Relaxed point defects in Ga3AlP4 (P-43m)

Each is one defect in a periodic cell, named by the atoms that it adds and removes. Nearby atoms may have rearranged, and its site needn't be the most stable one. Unless it was free, the lattice is the bulk crystal's, which may come from another functional.

V in place of one Al atom (Al5Ga18P24V, charge -1, atomic moments summing to 2.4 μB), relaxed in r2SCAN:
48
Lattice="-5.46 -5.46 5.46 -5.46 5.46 5.46 -5.46 0 -10.9199" pbc="T T T"
P -6.814 1.363 -6.834
Al -5.452 0.008 -5.467
Ga -8.176 2.74 -5.488
Ga -8.198 -2.738 -5.446
P -9.57 -4.108 -4.127
P -6.82 -1.348 -4.102
P -9.553 1.388 -4.102
Ga -10.897 -2.744 -2.755
Ga -5.462 -2.713 -2.731
Ga -8.191 0.016 -2.739
Ga -2.719 0.032 -2.718
Ga -10.937 2.736 -2.719
P -6.825 -4.082 -1.364
P -14.947 -1.357 -1.43
P -4.097 -1.355 -1.369
P -9.555 -1.35 -1.369
P -12.287 1.361 -1.36
P -6.821 1.375 -1.369
P -9.547 4.103 -1.37
Ga -8.19 -2.71 -0.004
Al -10.924 0.003 0.001
Al -5.46 0.007 -0.002
Ga -8.191 2.738 -0.002
P -9.553 -4.081 1.36
P -12.285 -1.358 1.368
P -1.459 -1.386 1.449
P -6.826 -1.35 1.362
P -9.56 1.372 1.364
P -4.096 1.367 1.359
P -6.835 4.102 1.366
Ga -10.917 -2.715 2.726
Ga -5.478 -2.74 2.745
Ga -13.66 0.032 2.713
Ga -8.188 0.015 2.734
Ga -5.443 2.745 2.723
Ga -2.773 0.002 2.768
P -6.799 -4.109 4.114
P -9.556 -1.352 4.098
P -4.12 -1.37 4.122
P -6.826 1.387 4.098
Ga -8.175 -2.743 5.439
Al -10.929 0.004 5.463
Al -5.462 0.008 5.46
Ga -8.213 2.731 5.48
V -5.477 5.332 5.478
P -6.801 -1.371 6.798
P -9.569 1.356 6.832
Ga -8.153 -0.004 8.153

V in place of one Al atom (Al5Ga18P24V, charge +1, atomic moments summing to 1 μB), relaxed in r2SCAN:
48
Lattice="-5.46 -5.46 5.46 -5.46 5.46 5.46 -5.46 0 -10.9199" pbc="T T T"
P -6.814 1.373 -6.825
Ga -8.161 -2.703 -5.492
Al -5.451 0.004 -5.457
Ga -8.18 2.715 -5.438
P -9.57 -4.074 -4.126
P -6.817 -1.363 -4.099
P -9.547 1.352 -4.094
Ga -10.936 -2.707 -2.721
Ga -8.181 -0.01 -2.728
Ga -2.735 -0.023 -2.741
Ga -10.885 2.719 -2.727
Ga -5.459 2.725 -2.73
P -6.832 -4.088 -1.384
P -9.548 -1.367 -1.365
P -4.103 -1.365 -1.37
P -12.279 1.371 -1.373
P -6.822 1.363 -1.372
P -9.551 4.099 -1.365
Ga -8.188 -2.737 -0.006
Al -10.912 0.003 -0.007
Al -5.464 0.003 -0.004
Ga -8.187 2.723 -0.008
P -9.545 -4.09 1.37
P -12.274 -1.367 1.356
P -6.826 -1.368 1.355
P -9.55 1.365 1.358
P -4.098 1.374 1.361
P -6.825 4.099 1.352
Ga -5.434 -2.707 2.704
Ga -13.641 -0.024 2.726
Ga -8.195 -0.01 2.715
Ga -2.725 0.035 2.726
Ga -10.917 2.724 2.716
Ga -5.49 2.721 2.713
P -6.802 -4.074 4.11
P -9.558 -1.363 4.087
P -4.079 -1.355 4.076
P -6.828 1.352 4.082
P -4.126 4.088 4.121
Al -10.926 0.003 5.443
Ga -8.199 2.714 5.423
V -5.463 -5.446 5.46
Ga -8.211 -2.705 5.476
Al -5.457 0.006 5.453
P -6.834 -1.353 6.83
P -9.56 1.368 6.814
P -6.798 4.081 6.792
Ga -8.188 0.032 8.179

Cr in place of one Ga atom (Al6CrGa17P24, charge +1, atomic moments summing to 1.9 μB), relaxed in r2SCAN:
48
Lattice="-5.46 -5.46 5.46 -5.46 5.46 5.46 -5.46 0 -10.9199" pbc="T T T"
P -6.807 1.393 -6.852
P -9.567 4.108 -6.81
Ga -8.178 -2.697 -5.472
Al -10.896 0.007 -5.463
Al -5.425 0.009 -5.465
Ga -8.197 2.763 -5.449
P -9.577 -4.059 -4.06
P -12.264 -1.385 -4.067
P -6.812 -1.352 -4.109
P -9.546 1.372 -4.1
Ga -8.168 0.015 -2.761
Cr -10.923 -2.716 -2.723
Ga -13.666 0.011 -2.702
Ga -2.73 -0.015 -2.731
Ga -10.918 2.735 -2.729
Ga -5.457 2.723 -2.723
P -9.572 -1.382 -1.393
P -4.094 -1.374 -1.365
P -12.291 1.371 -1.359
P -6.827 1.359 -1.362
P -9.548 4.085 -1.361
Ga -8.174 -2.755 0.005
Al -10.939 0.007 0.005
Al -5.458 -0.008 -0.006
Al -0.031 0.012 0.006
Ga -8.185 2.719 0.007
P -9.546 -4.091 1.372
P -12.284 -1.358 1.375
P -6.824 -1.367 1.358
P -9.547 1.35 1.362
P -4.102 1.364 1.365
P -6.822 4.087 1.367
Ga -5.456 -2.737 2.723
Ga -8.184 -0.013 2.729
Ga -2.73 -0.007 2.698
Ga -10.91 2.727 2.719
Ga -5.465 2.726 2.738
Ga -13.644 -0.004 2.761
P -6.83 -4.092 4.085
P -9.549 -1.364 4.099
P -4.093 -1.358 4.089
P -12.268 1.365 4.095
P -6.825 1.352 4.1
Ga -8.2 -2.754 5.45
Al -10.917 -0.009 5.466
Ga -8.19 2.719 5.453
P -9.548 1.357 6.821
P -6.825 4.084 6.821

Cr in place of one Ga atom (Al6CrGa17P24, charge -1, atomic moments summing to 3.2 μB), relaxed in r2SCAN:
48
Lattice="-5.46 -5.46 5.46 -5.46 5.46 5.46 -5.46 0 -10.9199" pbc="T T T"
P -6.818 -1.34 -9.543
Ga -8.182 0.038 -8.164
P -9.531 -1.368 -6.82
P -6.86 1.409 -6.784
Al -10.901 -5.427 -5.452
Ga -8.142 -2.753 -5.49
Al -5.476 0.034 -5.469
Ga -8.233 2.706 -5.43
P -9.518 -4.05 -4.137
P -6.808 -1.367 -4.102
P -9.577 1.336 -4.068
Ga -5.475 2.729 -2.753
Cr -10.917 -2.722 -2.727
Ga -8.198 -0.041 -2.708
Ga -2.729 -0.009 -2.731
Ga -10.918 2.727 -2.73
P -6.815 -4.092 -1.355
P -4.094 -1.365 -1.355
P -12.258 1.336 -1.392
P -6.827 1.367 -1.373
P -9.558 4.121 -1.376
P -9.507 -1.406 -1.309
Ga -8.148 -2.72 0.04
Al -10.9 -0.034 -0.01
Al -5.465 0.006 0.004
Ga -8.199 2.74 -0.016
P -9.543 -4.096 1.369
P -12.304 -1.367 1.36
P -6.793 -1.358 1.4
P -9.555 1.369 1.359
P -4.101 1.368 1.355
P -6.823 4.094 1.357
Ga -13.655 0.039 2.703
Ga -8.188 0.011 2.73
Ga -10.917 2.729 2.732
Ga -5.459 2.728 2.729
Ga -5.44 -2.732 2.753
P -6.834 -4.098 4.089
P -9.582 -1.357 4.062
P -6.818 1.366 4.103
P -4.108 4.093 4.102
Ga -8.226 -2.722 5.419
Al -10.913 0.006 5.458
Al -5.474 -0.037 5.473
Ga -8.176 2.739 5.475
P -6.867 -1.413 6.772
P -9.546 1.366 6.832
Ga -8.176 -0.042 8.166

Cr in place of one Ga atom (Al6CrGa17P24, charge -3, atomic moments summing to 3.3 μB), relaxed in r2SCAN:
48
Lattice="-5.46 -5.46 5.46 -5.46 5.46 5.46 -5.46 0 -10.9199" pbc="T T T"
P -6.818 -1.361 -9.554
Ga -8.181 -0.006 -8.14
P -9.564 -1.39 -6.801
P -6.831 1.342 -6.808
Al -5.491 0.001 -5.462
Ga -8.183 2.665 -5.478
Ga -8.194 -2.794 -5.442
P -9.551 -4.112 -4.105
P -6.823 -1.388 -4.086
P -9.566 1.355 -4.084
P -4.085 1.356 -4.107
Cr -10.923 -2.715 -2.724
Ga -5.469 -2.729 -2.714
Ga -8.19 -0.012 -2.703
Ga -2.73 -0.004 -2.73
Ga -10.919 2.709 -2.729
P -6.842 -4.101 -1.364
P -4.101 -1.347 -1.355
P -12.27 1.355 -1.372
P -6.803 1.385 -1.367
P -9.557 4.1 -1.366
P -9.525 -1.348 -1.342
Ga -8.191 -2.685 -0.003
Al -16.345 0.004 0.003
Al -10.886 -0.016 -0.014
Al -5.453 0.016 0.013
Ga -8.193 2.745 -0.007
P -12.273 -1.39 1.34
P -6.805 -1.341 1.389
P -9.559 1.379 1.372
P -4.072 1.358 1.367
P -6.819 4.112 1.358
Ga -10.908 -2.719 2.705
Ga -13.655 -0.002 2.679
Ga -8.187 0.014 2.73
Ga -5.445 2.734 2.713
Ga -5.467 -2.722 2.754
P -6.83 -4.106 4.104
P -9.573 -1.339 4.076
P -6.814 1.382 4.087
P -4.09 4.076 4.087
Ga -8.184 -2.687 5.461
Al -10.924 0.016 5.451
Al -5.488 -0.014 5.473
Ga -8.182 2.746 5.464
P -6.847 -1.351 6.798
P -9.569 1.385 6.826
Ga -8.18 -0.011 8.159

Cr in place of one Ga atom (Al6CrGa17P24, charge -2, atomic moments summing to 3.6 μB), relaxed in r2SCAN:
48
Lattice="-5.46 -5.46 5.46 -5.46 5.46 5.46 -5.46 0 -10.9199" pbc="T T T"
P -6.823 -1.362 -9.552
Ga -8.183 -0.01 -8.139
P -9.567 -1.388 -6.801
P -6.835 1.338 -6.813
Al -5.495 0.001 -5.469
Ga -8.179 2.679 -5.481
Ga -8.197 -2.78 -5.44
P -9.541 -4.119 -4.105
P -6.825 -1.381 -4.084
P -9.56 1.358 -4.086
Cr -10.919 -2.718 -2.727
Ga -5.472 -2.73 -2.715
Ga -8.194 -0.01 -2.705
Ga -2.729 0.003 -2.73
Ga -10.918 2.716 -2.73
P -6.84 -4.099 -1.364
P -4.099 -1.359 -1.356
P -12.275 1.359 -1.374
P -6.8 1.384 -1.371
P -9.554 4.098 -1.367
P -9.526 -1.341 -1.344
Ga -8.194 -2.688 -0.008
Al -16.342 0.001 0.011
Al -10.892 -0.014 -0.02
Al -5.455 0.017 0.012
Ga -8.191 2.733 -0.01
P -12.27 -1.388 1.341
P -9.544 -4.103 1.352
P -6.811 -1.351 1.387
P -9.562 1.383 1.372
P -4.075 1.36 1.366
P -6.818 4.101 1.356
Ga -10.905 -2.724 2.705
Ga -13.653 -0.009 2.68
Ga -8.187 0.025 2.73
Ga -5.442 2.733 2.715
Ga -5.47 -2.727 2.755
P -6.832 -4.104 4.108
P -9.564 -1.35 4.076
P -6.811 1.385 4.086
P -4.089 4.082 4.085
Al -10.922 0.018 5.449
Ga -8.181 -2.689 5.468
Al -5.484 -0.014 5.48
Ga -8.184 2.733 5.467
P -6.848 -1.343 6.805
P -9.574 1.385 6.829
Ga -8.18 -0.009 8.163

Cr in place of one Ga atom (Al6CrGa17P24, atomic moments summing to 2.6 μB), relaxed in r2SCAN:
48
Lattice="-5.46 -5.46 5.46 -5.46 5.46 5.46 -5.46 0 -10.9199" pbc="T T T"
P -6.822 -1.343 -9.548
P -6.887 1.414 -6.774
Al -10.918 -5.431 -5.454
Ga -8.137 -2.715 -5.51
Al -5.458 0.03 -5.467
Al -10.912 -0.017 -5.439
Ga -8.238 2.745 -5.412
P -9.484 -4.053 -4.147
P -12.259 -1.398 -4.054
P -6.81 -1.356 -4.11
P -9.571 1.363 -4.072
Cr -10.915 -2.832 -2.733
Ga -13.649 -0.013 -2.723
Ga -8.19 -0.014 -2.738
Ga -2.728 -0.008 -2.73
Ga -10.918 2.742 -2.73
Ga -5.457 2.724 -2.729
P -9.583 -1.398 -1.4
P -4.094 -1.369 -1.363
P -12.264 1.363 -1.388
P -6.832 1.361 -1.37
P -9.552 4.117 -1.372
Ga -8.188 -2.736 -0.009
Al -10.923 -0.015 -0.016
Al -5.464 0 -0.004
Ga -8.193 2.734 -0.007
P -9.544 -4.092 1.368
P -12.281 -1.365 1.37
P -6.826 -1.365 1.36
P -9.55 1.355 1.354
P -4.107 1.366 1.363
P -6.821 4.09 1.365
Ga -5.458 -2.735 2.729
Ga -13.632 0.017 2.723
Ga -8.188 -0.003 2.73
Ga -2.739 0.019 2.736
Ga -10.912 2.729 2.718
Ga -5.463 2.726 2.741
P -6.831 -4.091 4.091
P -9.551 -1.365 4.101
P -4.093 -1.363 4.092
P -12.268 1.368 4.097
P -6.824 1.352 4.109
P -4.109 4.103 4.108
Ga -8.188 -2.736 5.469
Al -10.913 0.001 5.465
Ga -8.182 2.734 5.466
P -9.544 1.363 6.829

Cr in place of one Ga atom (Al6CrGa17P24, charge +2, atomic moments summing to 1.3 μB), loosely relaxed in r2SCAN:
48
Lattice="-5.46 -5.46 5.46 -5.46 5.46 5.46 -5.46 0 -10.9199" pbc="T T T"
P -6.797 1.404 -6.851
P -9.541 -1.363 -6.831
Ga -8.164 -2.716 -5.471
Al -10.883 0 -5.46
Al -5.415 -0.008 -5.472
Ga -8.196 2.751 -5.459
P -9.572 -4.048 -4.07
P -12.26 -1.377 -4.075
P -6.803 -1.355 -4.114
P -9.532 1.373 -4.101
P -12.277 4.083 -4.096
Ga -8.163 0.002 -2.766
Cr -10.917 -2.722 -2.73
Ga -13.655 -0.001 -2.704
Ga -2.72 -0.016 -2.733
Ga -10.908 2.723 -2.737
Ga -5.449 2.713 -2.718
P -9.567 -1.376 -1.394
P -4.082 -1.373 -1.375
P -12.283 1.375 -1.371
P -6.822 1.354 -1.363
P -9.54 4.085 -1.374
Ga -8.175 -2.744 -0.005
Al -10.938 0 -0.006
Al -5.455 -0.019 -0.009
Al -0.023 -0.004 0.005
Ga -8.185 2.713 -0.005
P -9.544 -4.081 1.36
P -12.276 -1.362 1.368
P -6.822 -1.369 1.355
P -9.54 1.345 1.352
P -4.093 1.368 1.365
P -6.822 4.087 1.363
Ga -5.45 -2.746 2.714
Ga -8.183 -0.02 2.728
Ga -2.738 -0.026 2.689
Ga -10.9 2.711 2.72
Ga -5.47 2.711 2.733
Ga -13.627 -0.019 2.754
P -6.819 -4.081 4.09
P -9.54 -1.368 4.101
P -6.826 1.343 4.1
P -12.272 1.369 4.092
Ga -8.188 -2.75 5.455
Al -10.913 -0.016 5.461
Ga -8.183 2.714 5.456
P -9.536 1.353 6.82
P -9.562 -1.355 9.561
